Relaxed structures from a DFT study of the 180° domain wall on (10-10) in wurtzite Zn0.917Be0.083O

They can include metastable forms and reference structures, such as a clean host or a free molecule. Learned potentials proposed many of the starting structures, and made any amorphous part.

The alloy with the wall at one place (Be9O108Zn99), relaxed in r2SCAN+rVV10:
216
Lattice="10.2635 0 0 0 9.5265 0 -0.1085 1.5654 24.8542" pbc="T T T"
O 2.81 5.461 0.729
O 8.023 2.285 0.917
O 8.007 5.463 0.949
Zn 10.048 2.23 0.961
O 2.91 2.261 0.954
Zn 4.93 2.253 0.965
Zn 4.847 5.488 0.951
Zn 10.033 5.516 0.989
Zn 4.942 8.646 0.972
O 8.282 8.638 1.007
Be 9.976 8.636 0.965
O 2.965 8.664 0.996
O 0.273 0.49 1.721
Zn 2.236 7.046 1.746
O 0.266 7.263 1.724
O 0.362 3.872 1.829
Zn 2.333 3.889 1.825
Zn 2.241 0.693 1.879
O 5.541 0.68 1.941
Zn 7.514 0.678 1.867
O 5.435 3.892 1.88
Zn 7.413 3.868 1.863
O 5.512 7.048 1.898
Zn 7.477 7.08 1.851
Zn 10.076 0.677 3.644
O 2.888 7.015 3.624
Zn 9.992 7.103 3.621
O 8.112 0.684 3.735
Zn 4.772 3.84 3.736
Zn 10.058 3.832 3.7
O 8.095 3.861 3.713
O 8.025 7.078 3.732
Zn 4.786 0.696 3.767
O 2.82 0.894 3.78
O 2.802 3.679 3.769
Zn 4.852 7.076 3.753
O 0.595 2.253 4.544
Be 2.273 2.276 4.559
O 5.511 2.28 4.619
Zn 7.441 2.274 4.631
Zn 2.295 5.411 4.601
O 5.458 5.441 4.62
O 0.332 5.495 4.558
Zn 7.421 5.453 4.621
O 0.451 8.627 4.582
Zn 2.403 8.66 4.618
Zn 7.324 8.66 4.642
O 5.355 8.651 4.848
O 2.826 2.276 6.165
Zn 10.046 2.267 6.35
Zn 4.803 2.212 6.435
Zn 9.977 5.489 6.422
O 3.174 8.636 6.447
O 8.072 8.642 6.436
Zn 10.003 8.626 6.382
O 8.072 2.252 6.494
O 2.92 5.48 6.46
Zn 4.887 5.532 6.496
O 8.001 5.493 6.511
Be 4.848 8.644 6.475
O 5.386 0.509 7.245
O 0.352 0.684 7.292
Zn 2.357 0.698 7.255
Zn 2.324 3.82 7.273
O 5.409 3.84 7.338
O 0.309 3.87 7.299
O 0.36 7.065 7.328
O 5.4 7.271 7.263
Zn 7.443 0.653 7.397
Zn 7.45 3.853 7.38
Zn 2.373 7.109 7.372
Zn 7.439 7.117 7.41
Zn 5.454 0.636 9.213
Zn 0.244 0.66 9.23
O 2.271 0.703 9.217
Zn 0.302 3.863 9.248
Zn 5.459 7.131 9.236
O 2.344 3.833 9.251
Zn 5.436 3.859 9.295
O 7.457 3.867 9.339
Zn 0.228 7.105 9.268
O 2.252 7.104 9.334
O 7.495 7.262 9.382
O 7.49 10.021 9.368
Zn 2.901 5.469 10.136
O 4.88 5.511 10.132
Zn 2.896 2.235 10.216
O 4.869 2.228 10.151
Zn 8.011 2.2 10.216
O 9.985 2.27 10.183
Zn 8.005 5.541 10.202
O 9.971 5.465 10.153
O 4.791 8.65 10.191
Be 8.023 8.646 10.164
Zn 2.86 8.7 10.244
O 9.719 8.656 10.171
O 7.452 8.646 11.767
Zn 0.347 8.68 11.947
Zn 0.424 2.25 12.017
Zn 5.388 2.22 12.049
Zn 0.353 5.474 12.003
O 2.324 5.473 12.016
Zn 5.469 5.484 12.011
Zn 5.487 8.689 11.998
O 2.397 2.075 12.129
O 7.35 2.239 12.072
O 7.431 5.498 12.089
O 2.321 8.855 12.133
Zn 2.895 3.825 12.923
Zn 8.047 3.846 12.939
O 4.856 3.879 12.925
O 10.016 3.855 12.905
Zn 2.907 7.13 12.919
O 9.993 7.087 12.893
Zn 8.03 7.157 12.944
Zn 8.015 10.143 12.932
Be 2.907 10.21 12.937
O 9.944 10.226 12.908
O 4.883 7.09 12.955
O 4.607 10.184 12.957
O 2.344 10.218 14.519
O 2.23 7.071 14.75
Zn 0.37 10.181 14.719
Zn 5.467 10.159 14.742
O 7.454 3.841 14.82
Zn 0.34 3.874 14.776
O 2.303 3.871 14.777
Zn 5.486 3.883 14.78
Zn 0.269 7.109 14.771
Zn 5.557 7.092 14.792
O 7.448 9.998 14.825
O 7.527 7.293 14.89
Zn 2.923 2.229 15.63
Zn 2.891 8.677 15.63
O 9.734 8.682 15.646
Zn 8.034 2.158 15.685
O 9.996 2.247 15.652
O 4.895 2.253 15.674
Zn 2.916 5.493 15.665
O 4.888 5.5 15.703
Zn 8.033 5.527 15.665
O 9.99 5.478 15.688
Be 8.063 8.698 15.686
O 4.829 8.616 15.755
O 7.59 8.831 17.357
Zn 0.287 2.235 17.52
O 2.253 2.245 17.483
Zn 5.552 2.236 17.521
Zn 0.36 5.486 17.541
O 2.328 5.494 17.531
O 7.42 5.454 17.517
O 2.179 8.638 17.457
Zn 5.617 8.636 17.539
Zn 0.205 8.653 17.468
O 7.525 2.062 17.593
Zn 5.457 5.497 17.583
Be 8.079 10.198 18.329
Zn 2.894 3.847 18.416
O 4.859 3.835 18.399
Zn 8.052 3.808 18.376
O 10.015 3.865 18.444
Zn 2.981 7.113 18.425
Zn 7.96 7.138 18.375
Zn 2.892 10.183 18.424
O 4.825 10.191 18.399
O 9.744 10.212 18.422
O 9.915 7.061 18.452
O 4.962 7.097 18.628
O 7.509 10.152 19.918
O 7.425 3.844 20.228
O 2.262 7.064 20.235
Be 5.5 7.059 20.221
O 7.178 7.06 20.193
Zn 5.543 10.136 20.201
Zn 0.304 10.176 20.211
Zn 0.356 3.867 20.307
O 2.336 3.901 20.311
Zn 5.468 3.919 20.254
Zn 0.327 7.069 20.278
O 2.279 10.151 20.289
Zn 8.051 2.186 21.03
O 4.949 5.674 21.004
O 4.961 8.433 21.026
O 4.912 2.234 21.118
Zn 7.993 5.5 21.088
Zn 8.004 8.616 21.071
Zn 2.943 2.246 21.154
O 10.008 2.238 21.197
Zn 2.982 5.536 21.188
O 9.957 5.471 21.194
Zn 2.99 8.568 21.224
O 9.962 8.643 21.26
O 7.482 2.211 22.925
Zn 5.404 5.506 22.936
O 7.357 5.459 22.948
Zn 5.44 8.567 22.944
O 7.399 8.649 22.947
O 2.307 2.257 23.005
Zn 5.514 2.256 22.99
Zn 0.43 5.498 23.023
Zn 0.334 2.211 23.069
O 2.409 5.67 23.097
O 2.402 8.413 23.122
Zn 0.423 8.624 23.102
Zn 8.019 3.865 23.807
O 4.635 7.043 23.849
Zn 7.994 7.035 23.85
Zn 2.852 3.917 23.86
O 4.881 3.87 23.854
O 10.04 3.881 23.87
Be 2.957 7.035 23.896
O 9.966 7.037 23.906
Zn 2.865 10.155 23.901
O 4.893 10.18 23.873
Zn 8.096 10.18 23.905
O 10.123 10.184 24.157

The alloy with the wall at one place (Be9O108Zn99), relaxed in r2SCAN+rVV10:
216
Lattice="10.2635 0 0 0 9.5265 0 -0.1085 1.5654 24.8542" pbc="T T T"
O 2.795 5.46 0.727
O 8.009 2.285 0.928
Zn 10.033 2.23 0.974
O 2.894 2.262 0.952
Zn 4.914 2.254 0.969
Zn 4.831 5.488 0.956
O 7.992 5.463 0.959
Zn 10.017 5.517 1.002
Zn 4.927 8.646 0.978
O 8.267 8.638 1.017
Be 9.96 8.637 0.978
O 2.948 8.665 0.995
O 0.255 0.489 1.737
Zn 2.218 7.046 1.741
O 0.248 7.265 1.741
O 0.343 3.873 1.845
Zn 2.314 3.888 1.825
Zn 2.224 0.695 1.877
O 5.523 0.682 1.945
Zn 7.496 0.679 1.879
O 5.419 3.892 1.883
Zn 7.398 3.868 1.876
O 5.495 7.048 1.902
Zn 7.46 7.08 1.863
O 2.862 7.013 3.619
Zn 9.967 7.108 3.636
O 8.087 0.685 3.748
Zn 10.051 0.675 3.658
Zn 4.747 3.839 3.734
Zn 10.033 3.831 3.714
O 8.07 3.861 3.73
O 8.001 7.077 3.744
Zn 4.762 0.697 3.767
O 2.794 0.896 3.779
O 2.777 3.677 3.767
Zn 4.827 7.074 3.753
O 0.564 2.251 4.563
Be 2.245 2.277 4.569
O 5.491 2.281 4.62
Zn 2.266 5.409 4.598
O 5.434 5.439 4.622
O 0.302 5.498 4.573
Zn 7.402 5.455 4.644
O 0.413 8.629 4.618
Zn 2.368 8.66 4.608
Zn 7.424 2.273 4.657
Zn 7.315 8.66 4.667
O 5.336 8.65 4.841
O 2.787 2.283 6.166
Zn 4.754 2.222 6.419
Zn 10.017 2.255 6.369
Zn 9.941 5.498 6.43
O 3.134 8.632 6.423
Be 4.8 8.642 6.442
Zn 9.98 8.634 6.426
O 8.041 2.241 6.524
O 2.877 5.472 6.454
Zn 4.837 5.522 6.482
O 7.964 5.502 6.537
O 8.045 8.643 6.469
O 5.342 0.506 7.231
Zn 2.327 0.694 7.271
Zn 2.257 3.822 7.296
O 0.291 3.873 7.318
O 5.351 7.274 7.252
Zn 7.315 0.646 7.416
O 0.363 0.692 7.36
O 5.392 3.837 7.354
Zn 7.365 3.852 7.404
O 0.353 7.059 7.382
Zn 2.321 7.108 7.375
Zn 7.317 7.125 7.433
O 2.936 0.709 9.136
Zn 4.895 0.629 9.161
Zn 9.854 0.671 9.156
O 2.826 3.833 9.189
Zn 4.795 3.859 9.225
Zn 9.932 3.868 9.165
O 2.924 7.105 9.248
Zn 4.884 7.143 9.178
Zn 9.86 7.092 9.186
O 7.96 3.868 9.274
O 7.883 7.264 9.33
O 7.877 10.023 9.317
Zn 2.232 2.222 10.147
O 5.403 2.249 10.144
O 0.269 2.257 10.074
O 0.258 5.486 10.085
Zn 2.225 5.48 10.073
O 5.419 5.493 10.086
Be 7.348 8.645 10.139
O 0.338 8.65 10.065
Zn 7.369 2.216 10.172
Zn 7.38 5.533 10.156
Zn 2.267 8.708 10.159
O 5.672 8.65 10.169
O 7.95 8.646 11.709
O 2.851 5.486 11.946
Zn 9.917 8.676 11.876
Zn 4.737 2.221 12.009
O 8.048 2.248 12.014
Zn 10.008 2.264 11.958
Zn 4.826 5.495 11.964
O 7.971 5.49 12.03
Zn 9.94 5.463 11.955
Zn 4.811 8.683 11.965
O 2.762 2.063 12.062
O 2.829 8.858 12.06
Zn 2.321 3.825 12.823
O 0.305 3.878 12.847
O 0.226 7.095 12.833
Zn 2.252 7.135 12.812
O 0.507 10.188 12.752
Be 2.195 10.212 12.83
Zn 7.395 3.848 12.879
O 5.364 3.858 12.863
O 5.437 7.084 12.896
Zn 7.461 7.157 12.894
Zn 7.457 10.142 12.872
O 5.483 10.223 12.921
O 2.375 10.214 14.505
Zn 0.339 10.169 14.704
O 7.45 3.844 14.843
Zn 0.348 3.88 14.798
O 2.372 3.87 14.776
Zn 5.42 3.878 14.824
Zn 0.236 7.09 14.784
O 2.253 7.07 14.763
Zn 5.523 7.096 14.84
O 7.561 10.005 14.848
O 7.554 7.298 14.904
Zn 5.531 10.167 14.857
Zn 2.923 2.211 15.608
O 10.023 2.241 15.631
Zn 2.897 8.684 15.603
O 9.771 8.676 15.649
O 4.896 2.249 15.717
Zn 8.057 2.183 15.686
Zn 2.918 5.498 15.662
O 4.891 5.504 15.732
Zn 8.024 5.528 15.656
O 9.988 5.466 15.697
Be 8.103 8.696 15.683
O 4.839 8.623 15.785
O 7.611 8.83 17.367
Zn 0.304 2.228 17.514
O 2.266 2.242 17.475
O 2.336 5.493 17.535
O 7.435 5.456 17.524
O 2.206 8.64 17.45
Zn 0.238 8.653 17.479
O 7.545 2.064 17.599
Zn 5.575 2.242 17.558
Zn 0.371 5.485 17.551
Zn 5.475 5.496 17.609
Zn 5.641 8.634 17.57
Be 8.095 10.197 18.331
Zn 2.901 3.842 18.412
O 4.867 3.838 18.417
Zn 8.065 3.81 18.384
O 10.028 3.857 18.442
Zn 2.991 7.113 18.423
Zn 7.977 7.138 18.382
Zn 2.909 10.184 18.42
O 4.843 10.19 18.416
O 9.761 10.211 18.422
O 9.932 7.063 18.456
O 4.971 7.097 18.642
O 7.521 10.152 19.924
O 7.433 3.845 20.234
O 2.27 7.065 20.235
Be 5.507 7.059 20.233
O 7.186 7.06 20.201
Zn 5.555 10.136 20.219
Zn 0.313 10.177 20.217
Zn 0.363 3.865 20.31
O 2.342 3.9 20.31
Zn 5.475 3.92 20.273
Zn 0.336 7.069 20.287
O 2.287 10.151 20.286
Zn 8.057 2.187 21.038
O 4.953 5.676 21.015
O 4.967 8.433 21.036
O 4.916 2.234 21.128
Zn 7.997 5.5 21.097
Zn 8.01 8.617 21.079
Zn 2.946 2.245 21.155
O 10.014 2.238 21.204
Zn 2.984 5.536 21.188
O 9.962 5.468 21.198
Zn 2.993 8.569 21.226
O 9.968 8.643 21.267
O 7.481 2.211 22.932
Zn 5.403 5.507 22.947
O 2.303 2.256 23.004
Zn 5.513 2.256 23.001
Zn 0.425 5.498 23.032
O 7.356 5.459 22.955
Zn 5.439 8.566 22.954
O 7.399 8.649 22.953
Zn 0.329 2.21 23.079
O 2.404 5.67 23.095
O 2.398 8.413 23.122
Zn 0.418 8.625 23.113
Zn 8.013 3.865 23.818
Zn 2.846 3.917 23.859
O 4.875 3.871 23.859
O 10.034 3.88 23.883
Be 2.949 7.035 23.896
O 4.628 7.043 23.855
Zn 7.988 7.035 23.86
O 9.961 7.037 23.918
Zn 2.86 10.155 23.901
O 4.888 10.179 23.88
Zn 8.089 10.181 23.915
O 10.116 10.185 24.17

The alloy with the wall at one place (Be9O108Zn99), relaxed in r2SCAN+rVV10:
216
Lattice="10.2635 0 0 0 9.5265 0 -0.1085 1.5654 24.8542" pbc="T T T"
O 2.8 5.458 0.726
O 8.009 2.284 0.927
Zn 10.032 2.228 0.979
O 2.899 2.261 0.952
Zn 4.92 2.252 0.963
Zn 4.837 5.487 0.951
O 7.992 5.461 0.958
Zn 10.015 5.516 1.007
Zn 4.93 8.645 0.972
O 8.268 8.637 1.018
Be 9.96 8.635 0.982
O 2.951 8.664 0.993
O 0.256 0.488 1.742
Zn 2.219 7.045 1.737
O 0.249 7.263 1.745
O 0.344 3.872 1.849
Zn 2.315 3.887 1.822
Zn 2.226 0.694 1.874
O 5.525 0.68 1.94
Zn 7.498 0.678 1.879
O 5.421 3.89 1.878
Zn 7.4 3.866 1.876
O 5.497 7.047 1.897
Zn 7.461 7.078 1.863
O 2.861 7.014 3.617
Zn 9.967 7.108 3.641
O 8.088 0.685 3.748
Zn 10.052 0.675 3.662
Zn 4.747 3.839 3.728
Zn 10.033 3.832 3.719
O 8.071 3.862 3.73
Zn 4.827 7.075 3.746
O 8.001 7.078 3.745
Zn 4.761 0.698 3.76
O 2.792 0.897 3.778
O 2.776 3.678 3.766
O 0.563 2.252 4.57
Be 2.244 2.277 4.567
O 5.491 2.281 4.612
Zn 2.265 5.409 4.594
O 5.434 5.44 4.613
O 0.3 5.499 4.583
Zn 7.402 5.455 4.645
O 0.412 8.629 4.625
Zn 2.367 8.661 4.605
Zn 7.424 2.274 4.657
Zn 7.314 8.661 4.667
O 5.335 8.65 4.834
O 2.785 2.285 6.164
Zn 4.754 2.224 6.409
Zn 10.016 2.256 6.376
O 2.875 5.475 6.45
Zn 9.941 5.502 6.441
O 3.133 8.634 6.42
Be 4.8 8.644 6.434
Zn 9.978 8.637 6.433
O 8.04 2.243 6.524
Zn 4.835 5.525 6.472
O 7.963 5.504 6.538
O 8.044 8.645 6.47
O 5.343 0.508 7.22
O 5.351 7.276 7.242
Zn 2.326 0.696 7.267
Zn 2.253 3.824 7.291
O 5.394 3.84 7.338
O 0.287 3.874 7.331
Zn 7.315 0.649 7.418
O 0.362 0.693 7.373
Zn 7.366 3.854 7.407
O 0.35 7.064 7.397
Zn 2.319 7.11 7.371
Zn 7.318 7.127 7.436
Zn 4.894 0.636 9.144
O 2.933 0.712 9.133
Zn 9.852 0.67 9.168
O 2.821 3.837 9.182
Zn 4.791 3.864 9.202
Zn 9.928 3.868 9.181
O 2.92 7.108 9.244
Zn 4.881 7.144 9.164
Zn 9.857 7.103 9.203
O 7.958 3.873 9.278
O 7.882 7.267 9.332
O 7.878 10.028 9.318
Zn 2.225 2.228 10.141
O 0.259 2.256 10.101
O 5.411 2.258 10.119
O 0.249 5.491 10.099
Zn 2.218 5.483 10.072
O 5.415 5.494 10.069
Be 7.357 8.649 10.143
O 0.324 8.658 10.106
O 5.677 8.655 10.144
Zn 7.38 2.219 10.187
Zn 7.378 5.536 10.166
Zn 2.255 8.71 10.151
O 7.954 8.652 11.719
O 2.815 5.483 11.945
Zn 4.786 5.487 11.932
Zn 4.776 8.685 11.906
Zn 9.93 8.693 11.928
Zn 4.715 2.247 11.961
O 8.047 2.245 12.032
Zn 10.016 2.241 11.987
O 7.961 5.5 12.041
Zn 9.929 5.479 11.964
O 2.801 8.857 12.047
O 2.742 2.08 12.052
Zn 2.214 7.135 12.848
O 5.406 7.089 12.844
Zn 2.253 3.832 12.852
O 0.294 3.884 12.876
O 5.369 3.864 12.853
Zn 7.334 3.851 12.887
O 0.243 7.093 12.896
Zn 7.366 7.165 12.889
Zn 7.37 10.144 12.875
O 0.538 10.197 12.876
Be 2.231 10.218 12.855
O 5.445 10.229 12.875
O 2.816 10.228 14.445
Zn 9.912 10.172 14.648
O 2.853 3.866 14.713
Zn 9.918 3.897 14.722
O 2.911 7.077 14.678
Zn 4.868 7.109 14.724
Zn 9.837 7.093 14.747
Zn 4.792 10.2 14.711
Zn 4.82 3.874 14.753
O 7.946 3.861 14.76
O 7.867 7.3 14.838
O 7.939 9.992 14.769
Zn 2.219 2.228 15.527
Zn 2.266 8.689 15.527
Zn 7.466 2.167 15.62
O 0.199 2.253 15.581
O 5.442 2.26 15.62
O 0.239 5.5 15.624
Zn 2.271 5.495 15.584
Zn 7.397 5.54 15.585
O 0.3 8.646 15.61
O 5.652 8.669 15.6
Be 7.343 8.701 15.623
O 5.382 5.494 15.656
O 7.607 8.838 17.356
Zn 0.231 2.226 17.532
O 2.252 2.242 17.495
O 2.343 5.485 17.536
O 7.483 5.458 17.537
Zn 0.277 8.644 17.54
O 2.316 8.623 17.485
O 7.57 2.06 17.595
Zn 5.536 2.244 17.567
Zn 0.317 5.485 17.582
Zn 5.465 5.485 17.613
Zn 5.589 8.624 17.562
Be 8.093 10.183 18.305
Zn 2.889 3.84 18.4
O 4.859 3.838 18.416
Zn 8.055 3.799 18.375
Zn 3.008 7.076 18.431
Zn 7.973 7.159 18.36
Zn 2.906 10.202 18.427
O 4.842 10.186 18.399
O 9.763 10.191 18.432
O 10.02 3.856 18.46
O 9.93 7.069 18.48
O 4.989 7.088 18.631
O 7.524 10.147 19.918
O 7.431 3.838 20.233
O 2.277 7.054 20.242
Be 5.524 7.056 20.232
O 7.195 7.058 20.196
Zn 5.564 10.129 20.208
Zn 0.319 10.174 20.231
Zn 0.374 3.86 20.323
O 2.35 3.896 20.311
Zn 5.477 3.915 20.274
Zn 0.345 7.062 20.31
O 2.29 10.148 20.296
Zn 8.058 2.18 21.032
O 4.961 5.673 21.01
O 4.973 8.429 21.026
O 4.92 2.224 21.119
Zn 8.001 5.496 21.088
Zn 8.015 8.614 21.076
Zn 2.951 2.243 21.158
O 10.014 2.235 21.209
Zn 2.992 5.527 21.194
O 9.965 5.461 21.207
Zn 3 8.563 21.223
O 9.972 8.64 21.276
O 7.485 2.207 22.929
Zn 5.411 5.504 22.944
Zn 5.443 8.563 22.948
O 2.304 2.254 23.006
Zn 5.518 2.251 22.994
Zn 0.429 5.494 23.041
O 7.362 5.456 22.951
O 7.403 8.646 22.951
Zn 0.331 2.207 23.084
O 2.408 5.666 23.099
O 2.403 8.409 23.121
Zn 0.424 8.622 23.12
Zn 8.017 3.861 23.816
O 4.632 7.04 23.85
Zn 2.849 3.913 23.859
O 4.879 3.866 23.852
O 10.038 3.876 23.888
Be 2.954 7.032 23.894
Zn 7.993 7.032 23.858
O 9.965 7.034 23.924
Zn 2.864 10.151 23.898
O 4.891 10.176 23.874
Zn 8.092 10.177 23.915
O 10.119 10.182 24.175
